Relaxed structures from a DFT study of a neutral Ge atom on Si's site in H-covered 4H-SiC(11-20)

They can include metastable forms, forms that only their symmetry keeps from distorting, and reference structures, such as a clean host or a free molecule. Many lattices were held, and may come from another functional. Learned potentials proposed many of the starting structures, and made any amorphous part.

A slab (64 C, 1 Ge, 32 H and 63 Si atoms), relaxed in r2SCAN+rVV10 with the first 32 atoms held:
160
Lattice="10.6518 0 0 0 10.0684 0 0 0 25" pbc="T T F"
H 2.848 2.021 6
H 8.174 2.021 6
H 1.073 4.538 6
H 6.399 4.538 6
H 4.253 7.055 6
H 9.579 7.055 6
H 0.702 9.572 6
H 6.028 9.572 6
H 0.509 2.25 6.335
H 5.835 2.25 6.335
H 4.06 4.767 6.335
H 9.386 4.767 6.335
H 1.266 7.284 6.335
H 6.592 7.284 6.335
H 3.041 9.801 6.335
H 8.367 9.801 6.335
Si 0 0 7.217
Si 5.326 0 7.217
C 0 1.89 7.217
C 5.326 1.89 7.217
Si 3.551 2.517 7.217
Si 8.877 2.517 7.217
C 3.551 4.407 7.217
C 8.877 4.407 7.217
Si 1.775 5.034 7.217
Si 7.101 5.034 7.217
C 1.775 6.924 7.217
C 7.101 6.924 7.217
Si 3.551 7.551 7.217
Si 8.877 7.551 7.217
C 3.551 9.441 7.217
C 8.877 9.441 7.217
Si 2.654 0.004 8.738
Si 7.98 0.004 8.738
C 2.662 1.895 8.741
C 7.987 1.895 8.741
Si 0.892 2.521 8.738
Si 6.218 2.521 8.738
C 0.891 4.402 8.743
C 6.218 4.402 8.744
Si 4.448 5.039 8.738
Si 9.774 5.038 8.738
C 4.44 6.93 8.742
C 9.765 6.929 8.741
Si 0.883 7.556 8.738
Si 6.209 7.556 8.738
C 0.884 9.436 8.743
C 6.21 9.436 8.743
Si 5.322 0.002 10.276
Si 10.648 0.001 10.276
C 0 1.894 10.272
C 5.326 1.894 10.273
Si 3.552 2.519 10.276
Si 8.878 2.519 10.276
C 3.554 4.406 10.273
C 8.88 4.406 10.273
Si 1.779 5.036 10.276
Si 7.105 5.036 10.278
C 1.775 6.929 10.273
C 7.101 6.929 10.274
Si 3.549 7.554 10.277
Si 8.875 7.553 10.276
C 3.547 9.44 10.273
C 8.873 9.44 10.273
Si 2.662 0.001 11.811
Si 7.987 0.001 11.811
C 2.663 1.895 11.81
C 7.988 1.895 11.81
Si 0.887 2.517 11.81
Si 6.213 2.518 11.812
C 0.888 4.404 11.81
C 6.214 4.405 11.813
Si 4.439 5.036 11.812
Si 9.764 5.035 11.811
C 4.439 6.929 11.813
C 9.764 6.929 11.811
Si 0.888 7.552 11.811
Si 6.214 7.552 11.812
C 0.887 9.439 11.811
C 6.212 9.439 11.812
Si -0.001 0 13.347
Si 5.326 0.001 13.349
C 10.65 1.894 13.347
Si 3.55 2.519 13.347
Si 8.875 2.518 13.347
C 3.551 4.406 13.348
C 8.873 4.405 13.348
Si 1.775 5.035 13.346
C 1.776 6.929 13.349
Si 8.876 7.552 13.348
C 3.551 9.438 13.348
C 8.876 9.439 13.348
C 5.326 1.896 13.351
Si 7.099 5.036 13.351
C 7.101 6.929 13.351
Si 3.552 7.551 13.35
Si 2.661 0.004 14.881
Si 7.988 0.003 14.885
C 2.662 1.893 14.88
C 7.989 1.896 14.885
Si 0.888 2.518 14.881
Si 6.214 2.521 14.888
C 0.883 4.405 14.877
C 6.213 4.408 14.892
Si 4.436 5.037 14.89
Si 9.764 5.036 14.881
C 4.438 6.931 14.892
C 9.763 6.929 14.885
Si 0.887 7.552 14.884
Si 6.212 7.553 14.889
C 0.888 9.438 14.882
C 6.213 9.441 14.886
Si 5.323 0.008 16.419
Si 10.649 0.003 16.415
C -0.001 1.891 16.419
C 5.324 1.897 16.427
Si 3.551 2.52 16.414
Si 8.885 2.524 16.416
C 3.526 4.39 16.402
C 8.881 4.406 16.421
Si 1.772 5.035 16.411
Si 7.112 5.038 16.426
C 1.779 6.926 16.422
C 7.102 6.927 16.428
Si 3.544 7.568 16.421
Si 8.872 7.557 16.418
C 3.55 9.448 16.42
C 8.88 9.437 16.42
Si 2.658 0.018 17.944
Si 7.996 0.015 17.945
C 2.643 1.889 17.925
C 7.986 1.882 17.927
Si 0.892 2.525 17.94
Si 6.235 2.513 17.949
C 0.86 4.387 17.917
C 6.247 4.369 17.947
Si 9.77 5.05 17.945
C 9.782 6.922 17.926
C 4.45 6.991 17.95
Si 0.882 7.559 17.942
Si 6.215 7.576 17.949
C 0.915 9.421 17.919
C 6.25 9.434 17.92
Ge 4.423 5.045 18.028
H 3.153 2.255 18.825
H 8.494 2.258 18.825
H 1.374 4.737 18.824
H 6.775 4.709 18.847
H 9.273 7.293 18.826
H 3.948 7.383 18.842
H 0.399 9.771 18.825
H 5.737 9.781 18.829
H 5.54 2.044 19.186
H 0.204 2.055 19.179
H 9.088 4.586 19.186
H 1.571 7.089 19.182
H 6.901 7.098 19.187
H 3.346 9.628 19.185
H 8.68 9.611 19.184
H 3.717 4.557 19.303

A slab (64 C, 1 Ge, 32 H and 63 Si atoms), relaxed in r2SCAN+rVV10 with the first 32 atoms held:
160
Lattice="10.6518 0 0 0 10.0684 0 0 0 25" pbc="T T F"
H 2.848 2.021 6
H 8.174 2.021 6
H 1.073 4.538 6
H 6.399 4.538 6
H 4.253 7.055 6
H 9.579 7.055 6
H 0.702 9.572 6
H 6.028 9.572 6
H 0.509 2.25 6.335
H 5.835 2.25 6.335
H 4.06 4.767 6.335
H 9.386 4.767 6.335
H 1.266 7.284 6.335
H 6.592 7.284 6.335
H 3.041 9.801 6.335
H 8.367 9.801 6.335
Si 0 0 7.217
Si 5.326 0 7.217
C 0 1.89 7.217
C 5.326 1.89 7.217
Si 3.551 2.517 7.217
Si 8.877 2.517 7.217
C 3.551 4.407 7.217
C 8.877 4.407 7.217
Si 1.775 5.034 7.217
Si 7.101 5.034 7.217
C 1.775 6.924 7.217
C 7.101 6.924 7.217
Si 3.551 7.551 7.217
Si 8.877 7.551 7.217
C 3.551 9.441 7.217
C 8.877 9.441 7.217
Si 2.654 0.004 8.738
Si 7.98 0.004 8.738
C 2.661 1.895 8.741
C 7.988 1.895 8.742
Si 0.892 2.521 8.738
Si 6.218 2.521 8.738
C 0.892 4.402 8.743
C 6.218 4.402 8.744
Si 4.448 5.039 8.738
Si 9.774 5.038 8.739
C 4.44 6.929 8.741
C 9.766 6.929 8.741
Si 0.883 7.556 8.738
Si 6.209 7.556 8.738
C 0.884 9.436 8.743
C 6.21 9.436 8.743
Si 5.322 0.001 10.276
Si 10.648 0.001 10.276
C 0 1.894 10.273
C 5.326 1.894 10.273
Si 3.552 2.519 10.276
Si 8.879 2.519 10.277
C 3.554 4.406 10.274
C 8.88 4.405 10.274
Si 1.779 5.036 10.277
Si 7.105 5.035 10.278
C 1.775 6.928 10.273
C 7.102 6.928 10.272
Si 3.549 7.554 10.276
Si 8.875 7.553 10.276
C 3.547 9.44 10.272
C 8.873 9.44 10.273
Si 2.662 0.002 11.81
Si 7.987 0 11.811
C 2.662 1.895 11.811
C 7.988 1.894 11.813
Si 0.887 2.517 11.811
Si 6.213 2.517 11.811
C 0.889 4.404 11.812
C 6.214 4.404 11.813
Si 4.439 5.036 11.812
Si 9.765 5.034 11.813
C 4.439 6.929 11.81
C 9.765 6.928 11.811
Si 0.888 7.552 11.81
Si 6.214 7.551 11.81
C 0.887 9.439 11.81
C 6.213 9.439 11.81
Si 5.326 0.002 13.346
Si 10.651 0 13.347
C 5.327 1.896 13.349
C 10.649 1.894 13.348
Si 3.551 2.519 13.347
Si 1.775 5.035 13.348
C 1.777 6.929 13.348
C 7.102 6.927 13.347
Si 3.552 7.553 13.347
Si 8.877 7.55 13.347
C 3.551 9.44 13.347
C 8.876 9.438 13.349
Si 8.874 2.516 13.352
C 3.552 4.406 13.35
C 8.876 4.403 13.351
Si 7.101 5.033 13.351
Si 2.661 0.004 14.882
Si 7.988 0.001 14.886
C 2.66 1.898 14.881
C 7.988 1.894 14.894
Si 0.888 2.519 14.881
Si 6.213 2.518 14.89
C 0.888 4.405 14.884
C 6.214 4.406 14.891
Si 4.44 5.038 14.888
Si 9.764 5.034 14.887
C 4.439 6.931 14.884
C 9.765 6.926 14.883
Si 0.886 7.551 14.883
Si 6.214 7.553 14.881
C 0.888 9.438 14.881
C 6.213 9.438 14.88
Si 5.317 0.001 16.41
Si 10.65 0.002 16.415
C 0.003 1.891 16.419
C 5.303 1.88 16.404
Si 3.55 2.526 16.415
Si 8.889 2.52 16.425
C 3.552 4.409 16.428
C 8.874 4.402 16.429
Si 1.78 5.038 16.418
Si 7.107 5.046 16.424
C 1.777 6.926 16.42
C 7.106 6.933 16.419
Si 3.542 7.563 16.413
Si 8.875 7.556 16.415
C 3.547 9.44 16.418
C 8.883 9.433 16.419
Si 2.659 0.017 17.942
C 2.645 1.889 17.925
Si 0.895 2.524 17.941
C 0.862 4.386 17.921
C 6.187 4.458 17.945
Si 9.77 5.049 17.949
C 4.448 6.943 17.927
C 9.783 6.921 17.925
Si 0.882 7.559 17.941
Si 6.206 7.568 17.938
C 0.915 9.421 17.919
C 6.244 9.43 17.912
Si 8.001 10.062 17.95
C 8.039 1.859 17.956
Ge 6.212 2.522 18.024
Si 4.432 5.074 17.953
H 8.56 2.223 18.849
H 3.151 2.261 18.825
H 1.377 4.733 18.828
H 6.698 4.823 18.845
H 3.94 7.325 18.822
H 9.272 7.293 18.823
H 0.4 9.771 18.825
H 5.73 9.772 18.822
H 0.212 2.053 19.182
H 3.745 4.602 19.191
H 9.084 4.587 19.19
H 1.572 7.089 19.18
H 6.892 7.108 19.181
H 3.35 9.624 19.181
H 8.669 9.559 19.186
H 5.493 2.038 19.297

A slab (64 C, 1 Ge, 32 H and 63 Si atoms), relaxed in r2SCAN+rVV10 with the first 32 atoms held:
160
Lattice="10.6518 0 0 0 10.0684 0 0 0 25" pbc="T T F"
H 2.848 2.021 6
H 8.174 2.021 6
H 1.073 4.538 6
H 6.399 4.538 6
H 4.253 7.055 6
H 9.579 7.055 6
H 0.702 9.572 6
H 6.028 9.572 6
H 0.509 2.25 6.335
H 5.835 2.25 6.335
H 4.06 4.767 6.335
H 9.386 4.767 6.335
H 1.266 7.284 6.335
H 6.592 7.284 6.335
H 3.041 9.801 6.335
H 8.367 9.801 6.335
Si 0 0 7.217
Si 5.326 0 7.217
C 0 1.89 7.217
C 5.326 1.89 7.217
Si 3.551 2.517 7.217
Si 8.877 2.517 7.217
C 3.551 4.407 7.217
C 8.877 4.407 7.217
Si 1.775 5.034 7.217
Si 7.101 5.034 7.217
C 1.775 6.924 7.217
C 7.101 6.924 7.217
Si 3.551 7.551 7.217
Si 8.877 7.551 7.217
C 3.551 9.441 7.217
C 8.877 9.441 7.217
Si 2.654 0.004 8.738
Si 7.98 0.004 8.738
C 2.662 1.895 8.742
C 7.987 1.895 8.741
Si 0.892 2.521 8.738
Si 6.218 2.521 8.738
C 0.891 4.402 8.742
C 6.217 4.402 8.743
Si 4.448 5.039 8.739
Si 9.774 5.038 8.738
C 4.44 6.93 8.742
C 9.766 6.929 8.741
Si 0.883 7.556 8.738
Si 6.209 7.556 8.738
C 0.884 9.436 8.743
C 6.21 9.436 8.744
Si 5.322 0.002 10.277
Si 10.648 0.001 10.276
C 0 1.893 10.272
C 5.326 1.894 10.273
Si 3.553 2.519 10.277
Si 8.878 2.519 10.276
C 3.554 4.406 10.274
C 8.879 4.406 10.272
Si 1.779 5.036 10.274
Si 7.104 5.036 10.276
C 1.775 6.929 10.274
C 7.101 6.929 10.273
Si 3.549 7.554 10.277
Si 8.875 7.553 10.276
C 3.547 9.44 10.274
C 8.874 9.44 10.273
Si 2.662 0.002 11.813
Si 7.987 0.001 11.811
C 2.663 1.896 11.813
C 7.988 1.895 11.81
Si 0.888 2.518 11.809
Si 6.213 2.518 11.811
C 0.889 4.405 11.805
C 6.212 4.405 11.81
Si 4.438 5.037 11.813
Si 9.765 5.035 11.81
C 4.438 6.93 11.813
C 9.765 6.929 11.812
Si 0.889 7.551 11.812
Si 6.214 7.552 11.811
C 0.888 9.438 11.811
C 6.212 9.439 11.812
Si 5.327 0.001 13.35
Si 10.65 0.002 13.345
C 10.649 1.89 13.344
Si 8.876 2.518 13.346
C 8.872 4.405 13.344
Si 1.773 5.034 13.342
Si 7.102 5.035 13.344
C 7.102 6.929 13.349
Si 8.877 7.552 13.349
C 8.876 9.438 13.349
C 5.327 1.895 13.351
Si 3.551 2.52 13.351
C 3.551 4.407 13.354
C 1.776 6.929 13.353
Si 3.552 7.552 13.352
C 3.551 9.44 13.351
C 0.859 4.385 14.844
Si 2.665 0.007 14.888
Si 7.99 0.003 14.886
C 2.666 1.9 14.89
C 7.993 1.897 14.886
Si 0.885 2.51 14.88
Si 6.219 2.519 14.886
C 6.223 4.406 14.883
Si 4.451 5.037 14.888
Si 9.758 5.036 14.88
C 4.438 6.931 14.891
C 9.766 6.93 14.887
Si 0.885 7.566 14.885
Si 6.215 7.553 14.886
C 0.887 9.45 14.882
C 6.216 9.439 14.885
Si 5.329 0.004 16.421
Si 10.647 0.009 16.419
C -0.001 1.896 16.426
C 5.335 1.888 16.426
Si 3.568 2.516 16.425
Si 8.884 2.527 16.421
C 3.614 4.384 16.436
C 8.881 4.409 16.428
Si 7.112 5.038 16.419
C 7.107 6.927 16.423
C 1.776 6.993 16.434
Si 3.553 7.572 16.425
Si 8.874 7.56 16.42
C 3.558 9.45 16.427
C 8.879 9.441 16.424
Ge 1.771 5.032 16.456
Si 7.99 0.016 17.948
C 2.647 1.894 17.933
C 7.979 1.888 17.93
Si 6.228 2.526 17.947
C 6.208 4.388 17.931
C 4.461 6.923 17.93
C 9.781 6.929 17.933
Si 6.214 7.56 17.946
C 0.911 9.441 17.93
C 6.246 9.421 17.924
Si 2.662 0.021 17.951
Si 0.882 2.499 17.969
C 0.808 4.353 18.023
Si 4.469 5.05 17.96
Si 9.738 5.055 17.974
Si 0.876 7.584 17.958
H 3.155 2.264 18.833
H 8.488 2.257 18.83
H 6.738 4.729 18.833
H 3.955 7.292 18.833
H 9.267 7.307 18.827
H 0.399 9.804 18.832
H 5.731 9.769 18.831
H 1.33 4.706 18.922
H 0.203 1.975 19.191
H 5.536 2.056 19.185
H 3.768 4.589 19.194
H 8.998 4.623 19.195
H 1.569 7.102 19.19
H 6.902 7.087 19.184
H 3.348 9.621 19.189
H 8.678 9.619 19.187

A slab (64 C, 1 Ge, 32 H and 63 Si atoms), relaxed in r2SCAN+rVV10 with the first 32 atoms held:
160
Lattice="10.6518 0 0 0 10.0684 0 0 0 25" pbc="T T F"
H 2.848 2.021 6
H 8.174 2.021 6
H 1.073 4.538 6
H 6.399 4.538 6
H 4.253 7.055 6
H 9.579 7.055 6
H 0.702 9.572 6
H 6.028 9.572 6
H 0.509 2.25 6.335
H 5.835 2.25 6.335
H 4.06 4.767 6.335
H 9.386 4.767 6.335
H 1.266 7.284 6.335
H 6.592 7.284 6.335
H 3.041 9.801 6.335
H 8.367 9.801 6.335
Si 0 0 7.217
Si 5.326 0 7.217
C 0 1.89 7.217
C 5.326 1.89 7.217
Si 3.551 2.517 7.217
Si 8.877 2.517 7.217
C 3.551 4.407 7.217
C 8.877 4.407 7.217
Si 1.775 5.034 7.217
Si 7.101 5.034 7.217
C 1.775 6.924 7.217
C 7.101 6.924 7.217
Si 3.551 7.551 7.217
Si 8.877 7.551 7.217
C 3.551 9.441 7.217
C 8.877 9.441 7.217
Si 2.654 0.004 8.738
Si 7.98 0.004 8.738
C 2.661 1.895 8.74
C 7.987 1.895 8.741
Si 0.892 2.521 8.738
Si 6.218 2.521 8.739
C 0.892 4.402 8.744
C 6.218 4.402 8.744
Si 4.448 5.039 8.739
Si 9.774 5.038 8.738
C 4.44 6.929 8.741
C 9.766 6.929 8.741
Si 0.883 7.556 8.738
Si 6.209 7.556 8.738
C 0.884 9.436 8.743
C 6.21 9.436 8.744
Si 5.322 0.001 10.277
Si 10.648 0.001 10.276
C 0 1.894 10.272
C 5.326 1.894 10.273
Si 3.552 2.519 10.273
Si 8.878 2.519 10.276
C 3.554 4.406 10.274
C 8.88 4.406 10.274
Si 1.779 5.036 10.277
Si 7.105 5.035 10.277
C 1.775 6.929 10.273
C 7.101 6.928 10.273
Si 3.549 7.553 10.276
Si 8.875 7.553 10.276
C 3.547 9.439 10.273
C 8.873 9.44 10.273
Si 2.662 0.002 11.811
Si 7.987 0 11.811
C 2.663 1.895 11.805
C 7.986 1.894 11.81
Si 0.888 2.517 11.81
Si 6.212 2.517 11.812
C 0.889 4.405 11.812
C 6.214 4.404 11.812
Si 4.439 5.035 11.813
Si 9.765 5.035 11.812
C 4.439 6.928 11.811
C 9.765 6.929 11.811
Si 0.889 7.552 11.812
Si 6.214 7.551 11.811
C 0.887 9.439 11.811
C 6.212 9.439 11.812
Si 10.65 0.001 13.348
C 10.646 1.895 13.344
Si 3.549 2.517 13.342
Si 8.876 2.518 13.345
C 8.877 4.405 13.349
Si 1.775 5.035 13.35
Si 7.101 5.034 13.349
C 7.102 6.927 13.348
Si 3.552 7.554 13.347
Si 8.877 7.551 13.348
C 3.55 9.437 13.348
C 8.876 9.438 13.348
Si 5.325 0 13.351
C 5.325 1.894 13.354
C 3.551 4.406 13.353
C 1.776 6.929 13.35
C 2.635 1.877 14.846
Si 7.99 0.003 14.885
C 7.997 1.896 14.883
Si 0.88 2.518 14.88
Si 6.225 2.517 14.886
C 0.889 4.407 14.888
C 6.212 4.406 14.887
Si 9.765 5.036 14.886
Si 4.441 5.051 14.886
C 4.44 6.941 14.886
C 9.763 6.929 14.886
Si 0.884 7.554 14.885
Si 6.215 7.554 14.884
C 0.884 9.437 14.884
C 6.216 9.437 14.885
Si 2.657 10.064 14.882
Si 10.648 0.001 16.42
C 0.002 1.891 16.426
C 5.387 1.872 16.435
Si 8.885 2.523 16.42
C 8.876 4.404 16.424
C 3.55 4.476 16.434
Si 7.107 5.038 16.421
Si 1.774 5.053 16.424
C 1.773 6.938 16.426
C 7.105 6.926 16.423
Si 3.547 7.566 16.424
Si 8.871 7.558 16.418
C 8.878 9.44 16.424
C 3.551 9.453 16.431
Si 5.334 10.063 16.426
Ge 3.55 2.526 16.451
C 7.99 1.89 17.939
C 0.86 4.388 17.924
C 6.189 4.392 17.926
Si 9.765 5.049 17.948
C 4.462 6.942 17.938
C 9.776 6.92 17.928
Si 0.873 7.558 17.947
Si 6.218 7.561 17.949
C 0.904 9.415 17.926
C 6.252 9.418 17.929
Si 7.993 0.016 17.951
C 2.604 1.858 18.022
Si 0.868 2.524 17.966
Si 6.242 2.528 17.959
Si 4.448 5.074 17.961
Si 2.65 10.062 17.971
H 8.515 2.254 18.832
H 1.371 4.738 18.833
H 6.706 4.743 18.831
H 3.96 7.321 18.837
H 9.265 7.291 18.827
H 0.388 9.769 18.83
H 5.733 9.767 18.834
H 3.121 2.236 18.912
H 0.134 2.077 19.188
H 5.541 2.059 19.192
H 3.758 4.597 19.194
H 9.079 4.584 19.188
H 1.564 7.085 19.184
H 6.906 7.08 19.184
H 3.34 9.562 19.195
H 8.683 9.617 19.188

A slab (64 C, 1 Ge, 32 H and 63 Si atoms), relaxed in r2SCAN+rVV10 with the first 32 atoms held:
160
Lattice="10.6518 0 0 0 10.0684 0 0 0 25" pbc="T T F"
H 2.848 2.021 6
H 8.174 2.021 6
H 1.073 4.538 6
H 6.399 4.538 6
H 4.253 7.055 6
H 9.579 7.055 6
H 0.702 9.572 6
H 6.028 9.572 6
H 0.509 2.25 6.335
H 5.835 2.25 6.335
H 4.06 4.767 6.335
H 9.386 4.767 6.335
H 1.266 7.284 6.335
H 6.592 7.284 6.335
H 3.041 9.801 6.335
H 8.367 9.801 6.335
Si 0 0 7.217
Si 5.326 0 7.217
C 0 1.89 7.217
C 5.326 1.89 7.217
Si 3.551 2.517 7.217
Si 8.877 2.517 7.217
C 3.551 4.407 7.217
C 8.877 4.407 7.217
Si 1.775 5.034 7.217
Si 7.101 5.034 7.217
C 1.775 6.924 7.217
C 7.101 6.924 7.217
Si 3.551 7.551 7.217
Si 8.877 7.551 7.217
C 3.551 9.441 7.217
C 8.877 9.441 7.217
Si 2.654 0.004 8.738
Si 7.98 0.004 8.739
C 2.662 1.894 8.741
C 7.988 1.895 8.742
Si 0.892 2.521 8.738
Si 6.218 2.521 8.739
C 0.891 4.402 8.743
C 6.218 4.402 8.744
Si 4.448 5.039 8.735
Si 9.773 5.038 8.738
C 4.44 6.93 8.742
C 9.765 6.929 8.742
Si 0.883 7.556 8.739
Si 6.209 7.556 8.739
C 0.884 9.436 8.744
C 6.21 9.437 8.744
Si 5.323 0.002 10.278
Si 10.648 0.001 10.277
C 0 1.893 10.273
C 5.327 1.895 10.275
Si 3.553 2.519 10.275
Si 8.878 2.519 10.277
C 3.554 4.406 10.265
C 8.878 4.406 10.273
Si 1.779 5.036 10.275
Si 7.104 5.037 10.277
C 1.776 6.928 10.274
C 7.101 6.929 10.274
Si 3.549 7.553 10.277
Si 8.875 7.554 10.277
C 3.548 9.439 10.273
C 8.873 9.44 10.274
Si 2.66 0.002 11.809
Si 7.989 0.002 11.814
C 2.66 1.89 11.807
C 7.991 1.896 11.814
Si 0.887 2.517 11.811
Si 6.215 2.519 11.814
C 0.884 4.404 11.806
C 6.215 4.407 11.815
Si 4.437 5.035 11.801
Si 9.766 5.035 11.809
C 4.438 6.93 11.814
C 9.765 6.929 11.812
Si 0.889 7.551 11.812
Si 6.215 7.552 11.814
C 0.887 9.438 11.812
C 6.214 9.44 11.814
Si 3.546 2.508 13.344
C 3.52 4.383 13.3
C 8.889 4.406 13.349
Si 1.766 5.034 13.343
Si 7.117 5.034 13.348
Si 3.549 7.568 13.346
C 3.549 9.451 13.348
Si 0.003 0 13.351
Si 5.328 0.005 13.35
C 0.005 1.895 13.352
C 5.328 1.898 13.353
Si 8.882 2.518 13.351
C 1.778 6.929 13.352
C 7.103 6.929 13.353
Si 8.88 7.552 13.351
C 8.88 9.439 13.351
Si 2.663 0.007 14.892
Si 7.996 0.004 14.889
C 2.666 1.9 14.894
C 8.001 1.892 14.89
Si 0.892 2.52 14.891
Si 6.227 2.509 14.89
C 0.894 4.407 14.893
C 6.28 4.383 14.89
Ge 4.438 5.037 14.899
Si 9.771 5.038 14.892
C 9.767 6.931 14.89
C 4.439 7 14.891
Si 0.89 7.552 14.89
Si 6.221 7.569 14.889
C 0.89 9.44 14.889
C 6.22 9.452 14.889
Si 5.323 0.008 16.425
Si 10.649 0.003 16.424
C 0.002 1.892 16.429
C 5.324 1.896 16.429
Si 3.55 2.514 16.442
Si 8.887 2.525 16.425
C 8.889 4.406 16.435
Si 1.769 5.035 16.443
Si 7.123 5.037 16.429
C 1.78 6.926 16.43
C 7.106 6.927 16.426
Si 3.544 7.574 16.432
Si 8.875 7.559 16.424
C 8.88 9.439 16.428
C 3.549 9.451 16.436
C 3.518 4.382 16.504
C 2.639 1.88 17.949
C 7.974 1.89 17.931
Si 6.222 2.529 17.949
C 0.85 4.384 17.945
C 6.192 4.392 17.927
C 4.458 6.926 17.935
C 9.781 6.923 17.934
Si 6.211 7.561 17.947
C 0.913 9.419 17.928
C 6.243 9.423 17.925
Si 2.656 0.013 17.962
Si 7.987 0.017 17.95
Si 0.889 2.521 17.957
Si 4.445 5.052 17.986
Si 9.765 5.051 17.964
Si 0.882 7.559 17.951
H 3.149 2.257 18.846
H 8.483 2.259 18.831
H 1.374 4.729 18.848
H 6.712 4.737 18.833
H 3.953 7.304 18.834
H 9.272 7.3 18.832
H 0.394 9.767 18.833
H 5.729 9.77 18.834
H 0.194 2.045 19.19
H 5.534 2.059 19.188
H 9.063 4.595 19.198
H 1.571 7.088 19.189
H 6.901 7.092 19.186
H 3.344 9.607 19.197
H 8.673 9.622 19.191
H 3.792 4.608 19.253

A slab (64 C, 1 Ge, 32 H and 63 Si atoms), relaxed in r2SCAN+rVV10 with the first 32 atoms held:
160
Lattice="10.6518 0 0 0 10.0684 0 0 0 25" pbc="T T F"
H 2.848 2.021 6
H 8.174 2.021 6
H 1.073 4.538 6
H 6.399 4.538 6
H 4.253 7.055 6
H 9.579 7.055 6
H 0.702 9.572 6
H 6.028 9.572 6
H 0.509 2.25 6.335
H 5.835 2.25 6.335
H 4.06 4.767 6.335
H 9.386 4.767 6.335
H 1.266 7.284 6.335
H 6.592 7.284 6.335
H 3.041 9.801 6.335
H 8.367 9.801 6.335
Si 0 0 7.217
Si 5.326 0 7.217
C 0 1.89 7.217
C 5.326 1.89 7.217
Si 3.551 2.517 7.217
Si 8.877 2.517 7.217
C 3.551 4.407 7.217
C 8.877 4.407 7.217
Si 1.775 5.034 7.217
Si 7.101 5.034 7.217
C 1.775 6.924 7.217
C 7.101 6.924 7.217
Si 3.551 7.551 7.217
Si 8.877 7.551 7.217
C 3.551 9.441 7.217
C 8.877 9.441 7.217
Si 2.654 0.004 8.738
Si 7.98 0.004 8.739
C 2.661 1.895 8.741
C 7.987 1.895 8.741
Si 0.891 2.521 8.738
Si 6.218 2.522 8.735
C 0.892 4.402 8.744
C 6.218 4.402 8.744
Si 4.448 5.039 8.739
Si 9.774 5.038 8.739
C 4.439 6.93 8.742
C 9.765 6.929 8.742
Si 0.883 7.556 8.739
Si 6.209 7.555 8.738
C 0.884 9.436 8.744
C 6.21 9.436 8.743
Si 5.322 0.002 10.275
Si 10.647 0.001 10.277
C 5.327 1.895 10.265
C 10.65 1.894 10.273
Si 3.553 2.519 10.275
Si 8.878 2.519 10.277
C 3.554 4.406 10.274
C 8.88 4.405 10.274
Si 1.779 5.036 10.277
Si 7.105 5.035 10.277
C 1.775 6.929 10.274
C 7.101 6.927 10.273
Si 3.549 7.554 10.277
Si 8.875 7.553 10.277
C 3.548 9.44 10.274
C 8.873 9.439 10.274
Si 2.66 0.002 11.812
Si 7.988 0 11.814
C 2.657 1.895 11.807
C 7.989 1.895 11.814
Si 0.888 2.518 11.808
Si 6.212 2.517 11.801
C 0.889 4.405 11.812
C 6.215 4.406 11.814
Si 4.439 5.036 11.814
Si 9.765 5.035 11.813
C 4.438 6.93 11.814
C 9.765 6.928 11.812
Si 0.888 7.551 11.812
Si 6.215 7.553 11.81
C 0.887 9.438 11.812
C 6.213 9.436 11.809
C 0.01 1.895 13.348
C 5.295 1.874 13.301
Si 3.54 2.517 13.344
Si 8.89 2.517 13.347
Si 7.104 5.051 13.346
C 7.104 6.941 13.349
Si 8.88 7.553 13.349
C 8.881 9.437 13.35
Si 5.32 10.06 13.343
Si 0.003 0.001 13.35
C 3.551 4.406 13.353
C 8.876 4.406 13.352
Si 1.774 5.034 13.351
C 1.774 6.928 13.352
Si 3.547 7.554 13.35
C 3.545 9.437 13.35
Si 2.663 0.002 14.891
C 2.668 1.896 14.893
C 8.053 1.875 14.891
Si 0.892 2.518 14.891
Ge 6.212 2.524 14.898
C 0.888 4.405 14.889
C 6.214 4.478 14.89
Si 9.766 5.037 14.89
Si 4.432 5.053 14.89
C 4.433 6.942 14.89
C 9.764 6.931 14.89
Si 0.887 7.552 14.889
Si 6.213 7.56 14.891
C 0.888 9.44 14.889
C 6.213 9.453 14.892
Si 8 10.063 14.89
Si 10.65 0.004 16.426
C 0.008 1.893 16.434
Si 3.543 2.523 16.44
Si 8.895 2.523 16.43
C 3.551 4.406 16.429
C 8.876 4.406 16.429
Si 1.779 5.037 16.425
Si 7.11 5.054 16.43
C 1.776 6.925 16.428
C 7.107 6.939 16.433
Si 3.542 7.56 16.426
Si 8.875 7.56 16.427
C 3.546 9.437 16.433
C 8.882 9.437 16.432
Si 5.316 10.063 16.44
C 5.291 1.871 16.5
C 2.635 1.888 17.947
C 7.974 1.888 17.933
C 0.861 4.389 17.928
C 6.189 4.392 17.927
C 4.456 6.923 17.933
C 9.783 6.922 17.934
C 0.913 9.419 17.929
C 6.243 9.416 17.937
Si 2.655 0.016 17.957
Si 7.987 0.015 17.953
Si 0.89 2.527 17.96
Si 6.223 2.529 17.981
Si 4.443 5.051 17.953
Si 9.769 5.051 17.953
Si 0.883 7.558 17.95
Si 6.21 7.558 17.957
H 3.154 2.256 18.842
H 8.489 2.254 18.832
H 1.376 4.74 18.835
H 6.702 4.746 18.834
H 3.947 7.293 18.832
H 9.272 7.294 18.833
H 0.395 9.768 18.834
H 5.731 9.771 18.844
H 0.189 2.062 19.194
H 5.566 2.081 19.246
H 3.756 4.585 19.192
H 9.081 4.586 19.192
H 1.574 7.088 19.187
H 6.895 7.078 19.193
H 3.346 9.618 19.193
H 8.677 9.621 19.193
